Relaxed point defects in LiGa2HgZnNaS6 (C2)

Each is one defect in a periodic cell, named by the atoms that it adds and removes. Nearby atoms may have rearranged, and its site needn't be the most stable one. Unless it was free, the lattice is the bulk crystal's, which may come from another functional.

One interstitial Zn atom (Ga8Hg4Li4Na4S24Zn5, charge +2), relaxed in r2SCAN:
49
Lattice="-2.9213 -8.0559 5.625 2.9213 -8.0559 -5.625 11.6087 0 0.001" pbc="T T T"
S 12.798 -8.112 -4.071
S 7.176 -8.185 -4.036
Na 8.936 -9.945 -2.985
Ga 5.763 -6.871 -2.862
Na 2.94 -9.527 -2.753
Ga 11.476 -6.872 -2.766
Hg 5.799 -12.099 -2.737
Hg 2.834 -4.051 -2.653
Hg 8.788 -3.951 -2.733
Hg 11.61 -12.029 -2.642
Li 7.497 -8.376 -1.507
S 4.189 -13.599 -1.355
S 1.215 -5.624 -1.351
S 7.183 -5.617 -1.389
S 10.012 -13.602 -1.342
S 4.598 -8.067 -1.341
S 10.086 -8.09 -1.315
S 7.285 -10.875 -1.068
S 10.26 -2.817 -1.091
S 1.463 -10.857 -1.028
S 4.379 -2.934 -1.029
Li 5.795 -15.001 0.005
Ga 2.887 -12.3 0.043
Ga 0 -4.252 0.035
Ga 5.822 -4.333 0.041
Zn 8.749 -1.313 -0.006
Li -0.053 -14.961 0.131
Ga 8.686 -12.329 0.073
Zn 5.714 -9.493 0.118
Zn 11.525 -9.429 0.119
Li 2.887 -6.902 0.06
Zn 2.936 -1.403 0.11
Zn 8.783 -6.744 0.176
S 7.468 -3.079 0.97
S 10.132 -10.986 1.195
S 4.31 -10.937 1.223
S 1.435 -2.91 1.184
S 7.315 -13.606 1.422
S 1.212 -8.071 1.436
S 7.187 -8.038 1.374
S 1.58 -13.568 1.472
S 4.517 -5.56 1.472
S 10.268 -5.529 1.5
Ga 5.832 -6.856 2.846
Na 2.806 -9.551 2.873
Na 8.794 -9.491 2.868
Ga -0.019 -6.941 2.915
S 4.556 -8.115 4.177
S -1.264 -8.074 4.386

One interstitial Ga atom (Ga9Hg4Li4Na4S24Zn4, charge +3), loosely relaxed in r2SCAN:
49
Lattice="-2.9213 -8.0559 5.625 2.9213 -8.0559 -5.625 11.6087 0 0.001" pbc="T T T"
S 7.114 -8.176 -4.236
S 12.946 -8.122 -4.209
Ga 5.77 -6.949 -3.029
Na 2.842 -9.699 -2.852
Hg 11.688 -12.086 -2.777
Ga 11.63 -7.005 -2.795
Hg 2.805 -4.03 -2.792
Hg 5.457 -12.082 -2.693
Na 8.67 -9.607 -2.739
S 4.162 -13.761 -1.356
S 10.096 -13.68 -1.397
S 4.597 -8.246 -1.389
S 10.339 -8.174 -1.406
S 1.261 -5.59 -1.43
S 6.962 -5.615 -1.365
S 7.273 -11.183 -1.207
S 4.308 -2.845 -1.153
S 1.493 -10.988 -1.041
S 10.132 -2.931 -1.042
Li 5.785 -15.036 -0.009
Li 11.592 -15.023 0.017
Ga 2.84 -12.476 0.015
Ga 8.729 -12.489 0.017
Zn 5.792 -9.966 0.012
Zn 11.581 -9.485 0.018
Ga 5.78 -6.987 0.003
Li 2.624 -6.929 0.019
Li 8.919 -6.918 0
Ga 11.583 -4.352 0.016
Ga 5.79 -4.009 0.018
Zn 2.865 -1.345 -0.04
Zn 8.705 -1.353 0.065
S 10.081 -11.008 1.077
S 1.447 -2.938 1.06
S 4.309 -11.179 1.234
S 7.269 -2.846 1.194
S 7.4 -13.779 1.374
S 1.475 -13.671 1.426
S 1.219 -8.172 1.435
S 6.985 -8.236 1.392
S 4.614 -5.623 1.389
S 10.295 -5.586 1.459
Hg 6.127 -12.092 2.717
Na 2.885 -9.616 2.756
Ga -0.066 -6.992 2.821
Na 8.73 -9.684 2.863
Ga 5.811 -6.958 3.044
S 4.465 -8.193 4.242
S -1.376 -8.118 4.233

One interstitial Ga atom (Ga9Hg4Li4Na4S24Zn4, charge +1), loosely relaxed in r2SCAN:
49
Lattice="-2.9213 -8.0559 5.625 2.9213 -8.0559 -5.625 11.6087 0 0.001" pbc="T T T"
S 6.992 -8.426 -4.397
S 12.89 -8.418 -4.087
Na 3.086 -10.179 -3.079
Hg 8.527 -4.317 -2.917
Hg 2.948 -4.366 -2.77
Hg 5.976 -12.071 -2.703
Na 8.705 -9.859 -2.744
Ga 5.833 -7.214 -2.691
Ga 11.594 -7.181 -2.737
Hg 11.506 -12.174 -2.59
S 4.499 -8.477 -1.467
S 9.961 -2.929 -1.454
S 4.323 -13.634 -1.44
S 7.215 -5.949 -1.387
S 1.297 -5.753 -1.399
S 9.877 -13.725 -1.306
S 10.276 -8.303 -1.315
S 1.495 -11.041 -1.075
S 4.456 -3.358 -0.969
S 7.333 -11.031 -0.798
Ga 11.544 -4.159 -0.447
Li 5.918 -15.043 -0.068
Ga 2.93 -12.432 -0.009
Li 2.937 -7.175 0.007
S 1.183 -2.22 -0.028
Zn 8.695 -1.602 0.031
Zn 0.004 -9.557 0.076
Ga 5.925 -4.76 0.122
Li 11.274 -14.985 0.15
Ga 8.688 -12.479 0.211
Zn 5.817 -9.524 0.172
Li 8.878 -6.986 0.191
Ga 3.179 -2.7 0.846
S 7.246 -3.197 1.139
S 10.265 -11.159 1.238
S 4.204 -11.015 1.193
S 10.497 -5.184 1.255
S 1.729 -13.912 1.419
S 7.386 -13.865 1.514
S 1.26 -8.196 1.474
S 7.176 -8.246 1.511
S 4.532 -5.936 1.471
Ga 0.096 -6.622 2.53
Na 8.962 -9.607 2.943
Ga 5.815 -7.165 2.914
Na 2.737 -9.728 2.994
S -1.678 -7.278 3.753
S 4.488 -8.321 4.295
Zn -0.559 -7.969 5.475

One interstitial Ga atom (Ga9Hg4Li4Na4S24Zn4, charge +2, atomic moments summing to 0.7 μB), loosely relaxed in r2SCAN:
49
Lattice="-2.9213 -8.0559 5.625 2.9213 -8.0559 -5.625 11.6087 0 0.001" pbc="T T T"
S 6.991 -8.469 -4.375
S 12.901 -8.372 -4.112
Na 2.998 -10.13 -2.983
Hg 2.891 -4.4 -2.859
Hg 8.592 -4.283 -2.905
Na 8.796 -9.792 -2.759
Ga 11.6 -7.148 -2.762
Ga 5.825 -7.217 -2.658
Hg 11.553 -12.163 -2.649
S 4.317 -13.621 -1.472
S 4.462 -8.45 -1.45
S 9.851 -13.674 -1.356
S 7.252 -5.961 -1.4
S 1.296 -5.741 -1.405
S 10.004 -2.917 -1.396
S 10.303 -8.257 -1.32
S 1.464 -11.074 -1.034
S 4.47 -3.402 -1.032
S 7.315 -10.944 -0.87
Ga 11.538 -4.203 -0.387
Li 5.891 -15.04 -0.062
Ga 2.947 -12.433 -0.004
Li 2.86 -7.181 -0.036
Zn 8.701 -1.571 0.037
Li 11.245 -14.909 0.13
Zn 0.004 -9.532 0.067
Ga 5.98 -4.745 0.067
Ga 8.663 -12.44 0.164
Zn 5.741 -9.52 0.177
Li 8.874 -7.007 0.19
S 1.234 -2.343 0.211
Ga 3.334 -2.704 0.806
S 7.243 -3.178 1.119
S 10.215 -11.115 1.208
S 4.214 -11.024 1.216
S 10.447 -5.267 1.262
S 1.753 -13.93 1.421
S 4.527 -5.941 1.41
S 7.384 -13.832 1.475
S 1.257 -8.203 1.481
S 7.11 -8.226 1.496
Ga 0.068 -6.669 2.555
Na 8.916 -9.606 2.934
Hg 3.274 -4.203 2.93
Na 2.74 -9.718 2.993
Ga 5.798 -7.161 2.952
S -1.693 -7.348 3.796
S 4.466 -8.309 4.309
Zn -0.614 -8 5.552

S in place of one Na atom (Ga8Hg4Li4Na3S25Zn4, charge +1), loosely relaxed in r2SCAN:
48
Lattice="-2.9213 -8.0559 5.625 2.9213 -8.0559 -5.625 11.6087 0 0.001" pbc="T T T"
S 7.14 -8.142 -4.24
S 12.883 -8.012 -4.148
S 3.348 -9.124 -3.369
Ga 5.832 -6.882 -2.964
Na 8.72 -9.642 -2.805
Hg 2.893 -4.01 -2.779
Hg 11.663 -12.091 -2.697
Ga 11.566 -6.902 -2.65
Hg 8.725 -4.107 -2.717
S 4.414 -8.299 -1.736
S 10.021 -13.708 -1.451
S 4.158 -13.727 -1.38
S 7.042 -5.652 -1.416
S 10.306 -8.17 -1.336
S 1.298 -5.553 -1.326
S 1.564 -10.878 -1.162
S 7.291 -11.07 -1.114
S 4.373 -2.941 -1.083
S 10.208 -2.894 -1.057
Li 0.044 -15.024 -0.008
Li 5.826 -14.976 0.024
Ga 8.735 -12.458 0.015
Ga 2.849 -12.357 -0.04
Zn 0.048 -9.51 0.007
Li 2.783 -7.002 0.001
Li 8.688 -6.935 0.001
Ga 5.786 -4.338 0.028
Zn 2.929 -1.359 -0.035
Zn 5.792 -9.716 0.059
Ga -0.03 -4.303 0.102
Zn 8.716 -1.452 0.072
S 10.16 -11.036 1.084
S 7.26 -2.991 1.139
S 4.305 -11.057 1.167
S 1.587 -2.984 1.164
S 6.963 -8.17 1.266
S 1.543 -13.628 1.375
S 4.461 -5.693 1.372
S 7.407 -13.672 1.48
S 1.287 -8.19 1.45
S 10.276 -5.614 1.452
Na 8.63 -9.62 2.702
Ga -0.037 -7.001 2.803
Ga 5.779 -7 2.799
Na 2.936 -9.609 2.886
Hg 2.913 -4.302 2.921
S -1.34 -8.201 4.182
S 4.557 -8.139 4.299

S in place of one Na atom (Ga8Hg4Li4Na3S25Zn4, charge +3), loosely relaxed in r2SCAN:
48
Lattice="-2.9213 -8.0559 5.625 2.9213 -8.0559 -5.625 11.6087 0 0.001" pbc="T T T"
S 7.101 -8.123 -4.239
S 13.228 -8.191 -3.924
Ga 5.745 -6.826 -3.091
Na 8.72 -9.616 -2.824
S 2.917 -9.34 -2.829
Hg 8.723 -4.398 -2.796
Ga 11.7 -6.819 -2.532
S 4.25 -8.217 -1.728
S 10.062 -13.736 -1.435
S 4.213 -13.643 -1.428
S 10.348 -8.135 -1.406
S 6.933 -5.738 -1.442
S 1.41 -5.479 -1.28
S 10.207 -3.004 -1.228
S 7.318 -11.089 -1.118
S 1.441 -10.875 -1.104
S 4.348 -2.928 -1.049
Zn 8.502 -1.837 -0.309
Li 0.121 -14.97 -0.114
Ga 2.932 -12.333 -0.066
Zn 2.93 -1.303 -0.082
Li 5.817 -14.964 0.024
Ga 8.791 -12.443 -0.011
Li 8.696 -6.934 -0.04
Ga 5.724 -4.394 0.015
Zn -0.019 -9.365 0.073
Li 2.791 -6.915 0.108
Ga -0.032 -4.276 0.071
Zn 5.993 -9.894 0.31
S 10.169 -10.982 1.057
S 7.208 -3.056 1.124
S 1.471 -2.822 1.108
S 4.311 -11.081 1.244
S 1.501 -13.54 1.287
S 6.983 -8.13 1.269
S 7.585 -13.788 1.448
S 4.448 -5.68 1.437
S 10.293 -5.596 1.416
S 1.308 -8.152 1.466
Na 8.66 -9.563 2.697
Hg -0.001 -11.927 2.812
Ga 5.794 -7.011 2.815
Ga -0.005 -6.934 2.804
Hg 2.886 -4.124 2.791
Na 2.928 -9.567 2.926
Hg 8.723 -4.13 2.858
S -1.315 -8.151 4.146
S 4.597 -8.126 4.357

S in place of one Na atom (Ga8Hg4Li4Na3S25Zn4, charge -1), loosely relaxed in r2SCAN:
48
Lattice="-2.9213 -8.0559 5.625 2.9213 -8.0559 -5.625 11.6087 0 0.001" pbc="T T T"
S 7.182 -8.165 -4.28
S 12.974 -8.286 -4.001
Ga 5.878 -6.956 -2.896
Na 8.789 -9.611 -2.822
Ga 11.663 -6.948 -2.786
Hg 8.931 -4.067 -2.723
S 4.551 -8.213 -1.628
S 2.598 -10.833 -1.452
S 7.113 -5.565 -1.479
S 4.518 -13.867 -1.44
S 9.946 -13.781 -1.411
S 10.142 -7.889 -1.409
S 1.346 -5.564 -1.41
S 7.298 -11.021 -1.207
S 4.281 -2.95 -1.191
S 10.252 -2.912 -1
S 0.66 -11.144 -0.895
Li 2.91 -7.087 -0.177
Ga 3.363 -12.425 -0.059
Ga 8.64 -12.436 -0.052
Zn 5.854 -9.396 -0.133
Ga 5.715 -4.361 -0.127
Li 5.965 -15.189 -0.022
Zn 11.3 -9.24 0
Zn 2.89 -1.413 0.011
Zn 8.805 -1.326 0.045
Li 0.04 -15.041 0.117
Li 8.699 -6.674 0.077
Ga 0.109 -4.271 0.093
S 7.127 -2.894 0.913
S 9.929 -10.981 1.15
S 4.642 -11.004 1.182
S 1.396 -2.776 1.201
S 1.79 -13.553 1.288
S 1.206 -8.157 1.344
S 7.12 -8.065 1.303
S 4.464 -5.66 1.324
S 7.42 -13.749 1.382
S 10.376 -5.484 1.55
Hg -0.011 -12.126 2.634
Na 2.857 -9.736 2.66
Ga 5.764 -6.996 2.741
Hg 2.874 -4.055 2.698
Hg 8.388 -4.03 2.658
Ga 0.048 -6.933 2.848
Na 8.612 -9.516 2.866
S 4.554 -8.303 4.114
S -1.279 -8.106 4.222

S in place of one Na atom (Ga8Hg4Li4Na3S25Zn4, charge +2, atomic moments summing to 0.7 μB), relaxed in r2SCAN:
48
Lattice="-2.9213 -8.0559 5.625 2.9213 -8.0559 -5.625 11.6087 0 0.001" pbc="T T T"
S 7.056 -8.176 -4.208
S 13.207 -7.897 -4.033
Ga 5.769 -6.822 -3.035
S 2.9 -8.962 -2.851
Na 8.713 -9.63 -2.814
Hg 8.72 -4.296 -2.781
Ga 11.659 -6.821 -2.601
S 4.192 -7.907 -1.654
S 4.224 -13.729 -1.412
S 10.046 -13.736 -1.442
S 10.386 -8.185 -1.427
S 7.008 -5.714 -1.428
S 1.342 -5.484 -1.309
S 1.508 -10.952 -1.176
S 10.21 -2.98 -1.17
S 7.308 -11.104 -1.131
S 4.366 -2.949 -1.055
Zn 8.503 -1.801 -0.272
Li 0.17 -14.895 -0.145
Ga 2.938 -12.359 -0.105
Li 8.729 -6.992 -0.065
Ga 8.773 -12.455 -0.009
Zn 0.052 -9.489 -0.005
Ga 5.75 -4.397 0.016
Zn 2.867 -1.431 -0.002
Li 5.784 -15.034 0.055
Li 2.747 -6.846 0.123
Ga -0.029 -4.305 0.107
Zn 6.025 -9.897 0.317
S 10.166 -11.009 1.057
S 7.22 -3.053 1.144
S 4.31 -11.064 1.198
S 1.428 -2.916 1.17
S 1.562 -13.534 1.303
S 7.022 -8.154 1.298
S 7.496 -13.753 1.434
S 1.297 -8.196 1.427
S 4.471 -5.681 1.438
S 10.286 -5.676 1.407
Na 8.695 -9.602 2.728
Hg -0.004 -11.991 2.82
Ga -0.004 -7.01 2.804
Ga 5.798 -7.012 2.811
Hg 2.843 -4.157 2.809
Hg 8.768 -4.153 2.843
Na 2.908 -9.595 2.895
S -1.299 -8.198 4.186
S 4.571 -8.142 4.327

S in place of one Li atom (Ga8Hg4Li3Na4S25Zn4, charge +1), loosely relaxed in r2SCAN:
48
Lattice="-2.9213 -8.0559 5.625 2.9213 -8.0559 -5.625 11.6087 0 0.001" pbc="T T T"
S 7.251 -8.286 -4.229
S 12.698 -8.147 -4.172
Na 2.807 -9.583 -2.908
Na 8.858 -9.793 -2.813
Ga 5.97 -7.157 -2.795
Ga 11.433 -7.01 -2.789
Hg 11.452 -12.188 -2.702
Hg 2.559 -4.055 -2.717
S 4.312 -13.568 -1.478
S 4.522 -8.199 -1.482
S 7.126 -5.651 -1.498
S 9.82 -13.648 -1.411
S 1.185 -5.689 -1.375
S 10.178 -8.134 -1.314
S 4.333 -3.13 -1.225
S 1.404 -10.966 -1.127
S 7.246 -10.917 -1.075
S 10.188 -2.851 -1.117
Ga 3.008 -12.23 -0.152
S 0.869 -14.963 -0.1
Li 2.886 -6.991 -0.08
Li 5.801 -14.99 -0.024
Ga 8.583 -12.392 0.031
Zn 5.799 -9.402 0.031
Zn 11.549 -9.435 -0.009
Li 8.641 -6.878 0.044
Ga 5.778 -4.482 -0.044
Ga 11.554 -4.296 -0.015
Zn 8.609 -1.396 0.008
Zn 3.108 -1.672 0.121
S 7.236 -3.089 1.001
S 10.066 -10.97 1.112
S 4.327 -10.917 1.117
S 1.419 -2.921 1.092
S 1.868 -13.759 1.28
S 7.275 -13.65 1.441
S 1.28 -8.159 1.382
S 7.052 -8.076 1.438
S 4.403 -5.663 1.36
S 10.276 -5.543 1.45
Ga 0.152 -6.751 2.665
Hg 5.813 -12.049 2.828
Na 2.818 -9.66 2.829
Ga 5.679 -6.959 2.824
Hg 3.017 -3.969 2.757
Na 8.739 -9.426 2.892
S 4.403 -8.172 4.201
S -0.912 -8.098 4.278

S in place of one Li atom (Ga8Hg4Li3Na4S25Zn4, charge +3), loosely relaxed in r2SCAN:
48
Lattice="-2.9213 -8.0559 5.625 2.9213 -8.0559 -5.625 11.6087 0 0.001" pbc="T T T"
S 13.53 -7.662 -4.543
S 7.083 -8.214 -4.206
Na 8.766 -9.7 -2.857
Hg 8.722 -4.251 -2.885
Na 2.705 -9.59 -2.841
Ga 11.739 -6.671 -2.791
Ga 5.83 -7.206 -2.665
S 10.631 -8.256 -1.715
S 9.835 -13.522 -1.624
S 4.221 -13.685 -1.362
S 4.405 -8.268 -1.365
S 7.092 -5.722 -1.449
S 1.42 -5.561 -1.329
S 10.267 -3.05 -1.239
S 1.423 -11.056 -1.067
S 7.206 -10.922 -1.111
S 4.341 -3.002 -1.096
Zn 8.465 -1.904 -0.51
Ga 8.655 -12.322 -0.092
Li 8.761 -7.092 -0.132
Li 5.809 -15.103 0.029
Ga 2.991 -12.305 -0.033
Zn 0.013 -9.454 -0.001
Ga 5.737 -4.511 -0.028
S 0.363 -14.603 0.091
Zn 5.746 -9.49 0.063
Li 2.79 -7.101 0.091
Ga -0.008 -4.381 0.05
Zn 3.009 -1.768 0.353
S 7.176 -3.044 0.991
S 10.064 -10.916 1.06
S 4.306 -10.989 1.222
S 7.473 -13.708 1.335
S 1.33 -3.001 1.261
S 7.083 -8.142 1.357
S 4.374 -5.718 1.361
S 10.201 -5.634 1.383
S 1.719 -13.655 1.567
S 1.077 -8.213 1.616
Ga 5.76 -6.99 2.729
Hg -0.17 -11.862 2.83
Ga -0.076 -6.76 2.845
Hg 2.978 -4.141 2.841
Hg 8.652 -4.032 2.783
Na 2.869 -9.564 2.918
Na 8.712 -9.461 2.871
S 4.585 -8.141 4.278
S -1.434 -7.914 4.56

S in place of one Li atom (Ga8Hg4Li3Na4S25Zn4, charge -1), loosely relaxed in r2SCAN:
48
Lattice="-2.9213 -8.0559 5.625 2.9213 -8.0559 -5.625 11.6087 0 0.001" pbc="T T T"
S 12.748 -8.055 -4.262
S 7.253 -8.246 -4.12
Na 2.854 -9.492 -2.976
Hg 3.042 -4.267 -2.935
Hg 5.844 -12.011 -2.781
Na 8.852 -9.861 -2.774
Ga 5.909 -6.998 -2.814
Ga 11.516 -7.009 -2.766
Hg 8.671 -4.011 -2.629
S 9.375 -13.358 -1.612
S 4.506 -8.134 -1.473
S 1.312 -5.614 -1.508
S 4.315 -13.622 -1.428
S 10.263 -8.198 -1.329
S 7.15 -5.682 -1.35
S 1.616 -10.89 -1.075
S 4.396 -3.11 -1.051
S 10.24 -2.858 -1.071
S 7.193 -10.859 -0.994
Li 2.875 -6.933 -0.154
Ga 0.123 -4.281 -0.074
Li 5.782 -15.012 0.046
Ga 2.974 -12.384 0.018
Zn -0.002 -9.513 0.012
Zn 5.686 -9.391 0.048
Zn 3.089 -1.431 -0.002
Li 8.684 -6.962 0.098
Ga 5.837 -4.446 0.1
Zn 8.628 -1.491 0.117
Ga 8.503 -12.296 0.229
S 1.489 -2.868 1.082
S 4.365 -11.007 1.181
S 10.124 -11.001 1.205
S 7.41 -3.215 1.216
S 1.437 -8.202 1.291
S 10.54 -5.695 1.273
S 1.739 -13.756 1.371
S 4.307 -5.657 1.374
S 6.931 -8.099 1.481
S 7.243 -13.655 1.553
Ga 0.229 -6.994 2.738
Na 2.778 -9.777 2.832
Ga 5.479 -7.056 2.833
Na 8.717 -9.371 2.909
Hg 9.163 -4.335 2.901
S -0.977 -8.176 4.161
S 4.343 -8.306 4.287
S 8.277 -6.234 4.35

S in place of one Li atom (Ga8Hg4Li3Na4S25Zn4, charge +2, atomic moments summing to 0.7 μB), loosely relaxed in r2SCAN:
48
Lattice="-2.9213 -8.0559 5.625 2.9213 -8.0559 -5.625 11.6087 0 0.001" pbc="T T T"
S 7.235 -8.256 -4.241
S 12.681 -8.221 -4.134
Na 2.877 -9.612 -2.877
Na 8.827 -9.781 -2.829
Ga 5.969 -7.162 -2.773
Ga 11.444 -6.913 -2.784
Hg 11.459 -12.204 -2.701
Hg 2.578 -4.017 -2.712
S 4.296 -13.578 -1.471
S 4.518 -8.181 -1.457
S 7.126 -5.647 -1.504
S 9.83 -13.66 -1.394
S 10.237 -8.156 -1.375
S 1.218 -5.676 -1.374
S 4.346 -3.108 -1.218
S 1.401 -10.962 -1.14
S 7.235 -10.915 -1.083
S 10.195 -2.865 -1.133
Ga 2.999 -12.228 -0.164
S 0.797 -14.95 -0.09
Li 5.814 -14.983 -0.03
Ga 8.596 -12.359 0.021
Zn 5.797 -9.406 0.035
Zn 11.565 -9.441 0.001
Li 2.898 -6.983 -0.045
Li 8.651 -6.911 0.007
Ga 5.787 -4.471 -0.048
Ga 11.548 -4.308 -0.013
Zn 8.595 -1.451 -0.05
Zn 3.119 -1.691 0.152
S 7.242 -3.081 1.019
S 10.078 -10.961 1.106
S 4.318 -10.93 1.11
S 1.421 -2.945 1.092
S 1.813 -13.764 1.281
S 7.295 -13.63 1.422
S 1.256 -8.151 1.409
S 7.061 -8.083 1.425
S 4.427 -5.649 1.372
S 10.251 -5.562 1.431
Ga 0.129 -6.734 2.672
Hg 5.793 -12.047 2.824
Na 2.829 -9.65 2.82
Ga 5.695 -6.971 2.811
Hg 3.012 -3.986 2.761
Na 8.734 -9.437 2.873
S 4.418 -8.167 4.202
S -0.97 -8.089 4.322

S in place of one Hg atom (Ga8Hg3Li4Na4S25Zn4, charge +4), loosely relaxed in r2SCAN:
48
Lattice="-2.9213 -8.0559 5.625 2.9213 -8.0559 -5.625 11.6087 0 0.001" pbc="T T T"
S 12.985 -8.308 -4.311
S 7.029 -8.108 -4.262
Ga 11.589 -7.138 -3.091
Na 2.907 -9.874 -2.805
Na 8.772 -9.526 -2.757
S 2.605 -4.447 -2.813
Hg 11.567 -12.059 -2.711
Ga 5.764 -7.027 -2.72
Hg 5.963 -12.013 -2.618
S 1.261 -5.699 -1.626
S 7.148 -5.624 -1.487
S 3.474 -3.373 -1.466
S 9.963 -13.703 -1.425
S 4.24 -13.52 -1.389
S 4.463 -8.249 -1.415
S 10.543 -8.026 -1.313
S 10.295 -2.859 -1.283
S 1.376 -11.001 -0.955
S 7.424 -10.898 -0.892
Li 5.734 -15.062 -0.147
Li 11.515 -15.01 -0.098
Zn 0.541 -9.057 -0.089
Zn 8.76 -1.473 -0.138
Ga 8.589 -12.628 0.004
Li 3.088 -6.878 0.007
Li 8.813 -6.847 -0.008
Ga 11.597 -4.158 -0.002
Ga 2.923 -12.341 0.088
Zn 5.741 -9.429 0.102
Zn 2.481 -0.974 0.102
Ga 6.221 -4.744 0.324
S 1.641 -2.953 1.023
S 7.253 -2.936 1.085
S 4.274 -10.926 1.233
S 1.594 -13.846 1.35
S 7.069 -7.994 1.328
S 7.261 -13.835 1.366
S 10.323 -11.428 1.393
S 10.356 -5.446 1.393
S 4.507 -5.559 1.484
S 1.538 -7.932 1.552
Na 8.766 -9.548 2.548
Hg 5.86 -12.067 2.748
Ga 0.069 -6.751 2.782
Ga 5.739 -7.04 2.851
Na 2.622 -9.855 3.045
S -1.383 -7.962 4.019
S 4.451 -8.276 4.171

S in place of one Hg atom (Ga8Hg3Li4Na4S25Zn4, charge +2), loosely relaxed in r2SCAN:
48
Lattice="-2.9213 -8.0559 5.625 2.9213 -8.0559 -5.625 11.6087 0 0.001" pbc="T T T"
S 7.131 -8.286 -4.344
S 12.873 -8.092 -4.194
Ga 5.899 -7.003 -2.948
Na 8.733 -9.702 -2.807
Na 2.896 -9.594 -2.783
Ga 11.519 -7.012 -2.788
Hg 5.964 -12.03 -2.744
S 2.798 -4.684 -2.717
S 4.279 -13.561 -1.46
S 4.593 -8.091 -1.478
S 7.221 -5.658 -1.55
S 3.837 -3.444 -1.453
S 9.984 -13.693 -1.408
S 10.346 -8.23 -1.304
S 1.126 -5.614 -1.281
S 1.392 -10.98 -1.113
S 10.213 -2.765 -1.138
S 7.427 -10.996 -0.907
Li 5.753 -15.01 -0.066
Ga 2.986 -12.287 -0.059
Zn 0.385 -9.191 -0.078
Ga 5.907 -4.618 -0.051
Li 11.615 -14.943 -0.021
Zn 5.829 -9.376 0.006
Li 2.986 -6.916 0.009
Li 8.752 -6.908 0.015
Zn 8.687 -1.322 -0.03
Zn 2.591 -1.201 0.007
Ga 8.64 -12.653 0.094
Ga 11.514 -4.158 0.09
S 7.128 -2.966 0.925
S 4.304 -10.831 1.104
S 1.486 -2.888 1.151
S 1.768 -13.687 1.259
S 7.137 -8.105 1.403
S 4.514 -5.612 1.42
S 10.262 -5.507 1.437
S 7.261 -13.728 1.517
S 10.53 -11.533 1.531
S 1.42 -8.019 1.516
Na 8.833 -9.711 2.614
Hg 5.776 -11.897 2.812
Ga 5.787 -7.017 2.809
Ga 0.011 -6.816 2.805
Hg 8.546 -4.012 2.785
Na 2.7 -9.801 2.975
S -1.387 -8.039 4.075
S 4.437 -8.166 4.168

S in place of one Hg atom (Ga8Hg3Li4Na4S25Zn4, charge +1, atomic moments summing to 0.7 μB), loosely relaxed in r2SCAN:
48
Lattice="-2.9213 -8.0559 5.625 2.9213 -8.0559 -5.625 11.6087 0 0.001" pbc="T T T"
S 12.93 -8.136 -4.339
S 7.131 -8.163 -4.243
Ga 11.622 -6.943 -3.023
Na 2.831 -9.535 -2.756
Na 8.857 -9.521 -2.764
Ga 5.828 -6.96 -2.846
S 2.813 -4.113 -2.214
S 9.935 -13.711 -1.488
S 7.155 -5.62 -1.456
S 4.246 -13.689 -1.443
S 4.542 -8.119 -1.434
S 10.516 -7.973 -1.395
S 1.43 -5.503 -1.347
S 1.471 -11.04 -1.152
S 7.267 -10.933 -1.206
S 10.201 -2.901 -1.165
S 4.105 -3.2 -0.891
Li 5.831 -15.021 -0.061
Ga 8.695 -12.321 -0.109
Zn 8.686 -1.448 -0.064
Li 11.577 -14.858 -0.04
Ga 2.936 -12.401 -0.034
Zn 0.027 -9.523 -0.002
Zn 5.818 -9.456 -0.046
Li 8.734 -6.935 -0.008
Li 2.975 -7.061 0.073
Ga 5.888 -4.543 0.094
Ga 11.557 -4.209 0.081
Zn 2.706 -1.244 0.098
S 10.21 -11.103 0.976
S 4.333 -10.961 1.069
S 7.203 -2.978 1.073
S 1.381 -2.86 1.193
S 7.398 -13.614 1.34
S 1.656 -13.683 1.377
S 1.298 -8.207 1.435
S 7.114 -8.182 1.38
S 4.479 -5.702 1.449
S 10.326 -5.61 1.399
Na 8.814 -9.702 2.687
Hg 5.798 -12.072 2.761
Ga 5.776 -7.088 2.803
Ga 0.025 -6.964 2.8
Hg 8.663 -4.157 2.835
Hg 2.892 -4.089 2.808
Na 2.721 -9.885 2.892
S 4.431 -8.276 4.153
S -1.359 -8.08 4.184

S in place of one Zn atom (Ga8Hg4Li4Na4S25Zn3, charge +2), loosely relaxed in r2SCAN:
48
Lattice="-2.9213 -8.0559 5.625 2.9213 -8.0559 -5.625 11.6087 0 0.001" pbc="T T T"
S 7.184 -8.188 -4.192
S 12.883 -8.201 -4.187
Ga 11.776 -6.796 -2.901
Na 2.901 -9.695 -2.793
Ga 5.853 -7.03 -2.811
Hg 8.67 -4.022 -2.752
Na 8.762 -9.638 -2.684
S 4.247 -13.674 -1.462
S 9.979 -13.796 -1.405
S 4.551 -8.224 -1.439
S 7.113 -5.635 -1.415
S 1.328 -5.541 -1.404
S 1.477 -11.176 -1.164
S 10.475 -8.041 -1.237
S 7.27 -11.071 -1.075
S 4.405 -2.936 -1.135
S 10.142 -2.893 -1.086
Li 3.128 -6.773 -0.229
Li 0.008 -15.089 -0.013
Li 5.796 -15.054 -0.014
Ga 2.93 -12.488 0.037
Ga 8.647 -12.536 -0.01
Zn 5.799 -9.528 -0.002
S 0.032 -9.133 0.038
Ga 5.806 -4.347 -0.01
Ga 11.609 -4.237 -0.006
Zn 2.983 -1.4 0.003
Zn 8.628 -1.393 -0.008
Li 8.515 -6.81 0.188
S 4.321 -11.044 1.098
S 1.468 -2.895 1.081
S 7.199 -2.931 1.121
S 10.075 -11.224 1.168
S 1.201 -7.953 1.218
S 1.618 -13.787 1.398
S 7.061 -8.219 1.414
S 4.501 -5.626 1.403
S 10.272 -5.533 1.407
S 7.324 -13.734 1.476
Na 2.813 -9.609 2.687
Hg 2.953 -4.006 2.741
Hg 0.134 -12.146 2.766
Na 8.699 -9.697 2.778
Ga 5.756 -7.033 2.789
Hg 8.518 -4.112 2.85
Ga -0.167 -6.777 2.909
S -1.261 -8.217 4.162
S 4.426 -8.186 4.176
